Relaxed surfaces of CdZn3O4 (Pmn21)

Miller indices refer to the conventional cell with roughly a = 6.7 Å, b = 5.8 Å, c = 5.4 Å. A slab's termination, or an adsorbate's site, needn't be the most stable one. Unless it was free, the lattice is the bulk crystal's, which may come from another functional.

A (100) slab (4 Cd, 16 O and 12 Zn atoms), relaxed in r2SCAN+rVV10:
32
Lattice="5.3264 0 0 0 5.744 0 0 0 27.6839" pbc="T T F"
O 3.305 2.29 7.168
Zn 4.945 2.024 7.661
Zn 2.695 1.279 8.681
O 0.754 1.286 8.867
Cd 5.258 4.979 9.04
O 3.171 5.194 9.095
O 3.441 2.165 10.365
Zn 2.74 3.972 10.507
Zn 0.047 2.053 10.623
O 0.775 3.86 10.648
Cd 2.762 0.999 12.062
O 0.534 0.95 12.153
O 3.429 4.676 12.252
Zn 0.062 4.775 12.262
Zn 0.074 1.933 13.83
O 0.772 3.767 13.76
O 3.435 1.977 13.924
Zn 2.737 3.811 13.854
Zn 2.725 0.969 15.422
O 0.766 1.068 15.432
O 3.197 4.793 15.53
Cd 0.099 4.745 15.621
O 3.438 1.884 17.036
Zn 2.71 3.691 17.061
Zn 0.077 1.772 17.177
O 0.778 3.579 17.319
O 0.508 0.55 18.589
Cd 2.595 0.765 18.644
O 3.418 4.458 18.817
Zn 0.032 4.465 19.003
Zn 2.282 3.72 20.023
O 0.642 3.454 20.516

A (100) slab (6 Cd, 24 O and 18 Zn atoms), relaxed in r2SCAN+rVV10 with the first 23 atoms held:
48
Lattice="5.3264 0 0 0 5.744 0 0 0 32.7627" pbc="T T F"
Zn 0.031 1.93 12.181
Zn 2.695 3.814 12.163
O 0.73 3.76 12.287
O 0.471 0.911 13.833
Cd 2.689 0.942 13.833
O 3.377 4.613 13.833
Zn 0.02 4.726 13.833
O 0.73 3.76 15.379
Zn 0.031 1.93 15.485
Zn 2.695 3.814 15.503
O 3.393 1.984 15.608
Zn 2.683 1.018 17.154
O 0.714 1.131 17.154
Cd 0.026 4.802 17.154
O 3.134 4.833 17.154
O 3.393 1.984 18.7
Zn 0.031 1.93 18.824
Zn 2.695 3.814 18.806
O 0.73 3.76 18.93
O 0.471 0.911 20.476
Cd 2.689 0.942 20.476
O 3.377 4.613 20.476
Zn 0.02 4.726 20.476
O 0.485 0.941 7.23
O 3.374 4.619 7.213
Cd 2.596 0.846 7.268
Zn 5.197 4.926 7.463
O 0.731 3.772 8.724
Zn 0.019 1.952 8.822
Zn 2.695 3.815 8.837
O 3.381 1.984 8.946
Zn 2.68 1.024 10.509
O 0.711 1.148 10.512
Cd 0.025 4.817 10.534
O 3.129 4.835 10.517
O 3.394 1.986 12.053
O 0.716 3.79 22.041
Zn 0.024 1.958 22.093
Zn 2.683 3.788 22.114
O 3.389 1.961 22.27
O 0.742 1.177 23.767
O 3.146 4.793 23.774
Zn 2.701 0.962 23.852
Cd 0.03 4.877 23.853
Zn 5.231 2.203 25.193
Zn 2.543 3.564 25.177
O 3.409 1.917 25.379
O 0.75 3.816 25.594
